Relaxed structures from a DFT study of an SnS-type monolayer of SnTe; at +4% strain along the armchair axis with the other axis held

They can include metastable forms, forms that only their symmetry keeps from distorting, and reference structures, such as a clean host or a free molecule. Many lattices were held, and may come from another functional.

A free-standing sheet (2 Sn and 2 Te atoms), relaxed in r2SCAN+rVV10:
4
Lattice="4.7893 0 0 0 4.5005 0 0 0 18" pbc="T T F"
Te 0.203 0 7.488
Sn 2.598 2.25 7.641
Sn 0.203 0 10.359
Te 2.598 2.25 10.512

A free-standing sheet (2 Sn and 2 Te atoms), relaxed in r2SCAN+rVV10:
4
Lattice="4.7893 0 0 0 4.5005 0 0 0 18" pbc="T T F"
Te 0.028 0.001 7.544
Sn 2.772 2.249 7.621
Sn 0.379 0 10.421
Te 2.423 2.251 10.497

A free-standing sheet (2 Sn and 2 Te atoms), relaxed in r2SCAN+rVV10:
4
Lattice="4.7893 0 0 0 4.5005 0 0 0 18" pbc="T T F"
Te 0.223 0 7.503
Sn 2.398 2.25 7.612
Sn 0.403 0 10.388
Te 2.578 2.25 10.497

A free-standing sheet (2 Sn and 2 Te atoms), relaxed in r2SCAN+rVV10:
4
Lattice="4.7893 0 0 0 4.5005 0 0 0 18" pbc="T T F"
Te 0.203 4.385 7.505
Sn 2.598 2.365 7.623
Sn 0.203 0.115 10.377
Te 2.598 2.135 10.495

A free-standing sheet (2 Sn and 2 Te atoms), relaxed in r2SCAN+rVV10 while held at one point of the path of reversal:
4
Lattice="4.7893 0 0 0 4.5005 0 0 0 18" pbc="T T F"
Te 0.203 4.384 7.524
Sn 2.6 2.368 7.647
Sn 0.201 0.115 10.395
Te 2.598 2.134 10.518

A free-standing sheet (2 Sn and 2 Te atoms), relaxed in r2SCAN:
4
Lattice="4.877 0 0 0 4.505 0 0 0 18" pbc="T T F"
Te 0.207 0 7.493
Sn 2.645 2.253 7.639
Sn 0.207 0 10.361
Te 2.645 2.253 10.507

A free-standing sheet (2 Sn and 2 Te atoms), relaxed in r2SCAN:
4
Lattice="4.877 0 0 0 4.505 0 0 0 18" pbc="T T F"
Te 0.002 0 7.55
Sn 2.85 2.252 7.594
Sn 0.412 0 10.424
Te 2.441 2.253 10.467

A free-standing sheet (2 Sn and 2 Te atoms), relaxed in r2SCAN:
4
Lattice="4.877 0 0 0 4.505 0 0 0 18" pbc="T T F"
Te 0.252 0 7.514
Sn 2.359 2.253 7.591
Sn 0.493 0 10.409
Te 2.6 2.253 10.486

A free-standing sheet (2 Sn and 2 Te atoms), relaxed in r2SCAN:
4
Lattice="4.877 0 0 0 4.505 0 0 0 18" pbc="T T F"
Te 0.207 4.369 7.517
Sn 2.645 2.389 7.616
Sn 0.207 0.136 10.384
Te 2.645 2.116 10.483

A free-standing sheet (2 Sn and 2 Te atoms), relaxed in r2SCAN while held at one point of the path of reversal:
4
Lattice="4.877 0 0 0 4.505 0 0 0 18" pbc="T T F"
Te 0.251 0.002 7.536
Sn 2.356 2.25 7.61
Sn 0.496 4.503 10.431
Te 2.601 2.255 10.506

A free-standing sheet (2 Sn and 2 Te atoms), relaxed in PBEsol:
4
Lattice="4.652 0 0 0 4.4732 0 0 0 18" pbc="T T F"
Te 0.098 0.001 7.482
Sn 2.621 2.234 7.683
Sn 0.297 0 10.359
Te 2.425 2.238 10.56

A free-standing sheet (2 Sn and 2 Te atoms), relaxed in PBEsol:
4
Lattice="4.652 0 0 0 4.4732 0 0 0 18" pbc="T T F"
Te 0.197 4.442 7.453
Sn 2.523 2.268 7.672
Sn 0.197 0.031 10.328
Te 2.523 2.205 10.547

A free-standing sheet (2 Sn and 2 Te atoms), relaxed in PBEsol while held at one point of the path of reversal:
4
Lattice="4.652 0 0 0 4.4732 0 0 0 18" pbc="T T F"
Te 0.198 0.013 7.472
Sn 2.528 2.219 7.694
Sn 0.193 4.465 10.348
Te 2.523 2.249 10.569

A free-standing sheet (2 Sn and 2 Te atoms), relaxed in LDA:
4
Lattice="4.6133 0 0 0 4.436 0 0 0 18" pbc="T T F"
Te 0.098 0.001 7.496
Sn 2.598 2.216 7.685
Sn 0.293 0 10.357
Te 2.406 2.219 10.546

A free-standing sheet (2 Sn and 2 Te atoms), relaxed in LDA:
4
Lattice="4.6133 0 0 0 4.436 0 0 0 18" pbc="T T F"
Te 0.196 4.403 7.468
Sn 2.502 2.251 7.672
Sn 0.196 0.033 10.328
Te 2.502 2.185 10.532

A free-standing sheet (2 Sn and 2 Te atoms), relaxed in LDA while held at one point of the path of reversal:
4
Lattice="4.6133 0 0 0 4.436 0 0 0 18" pbc="T T F"
Te 0.196 4.415 7.487
Sn 2.505 2.236 7.694
Sn 0.193 0.025 10.347
Te 2.502 2.196 10.554
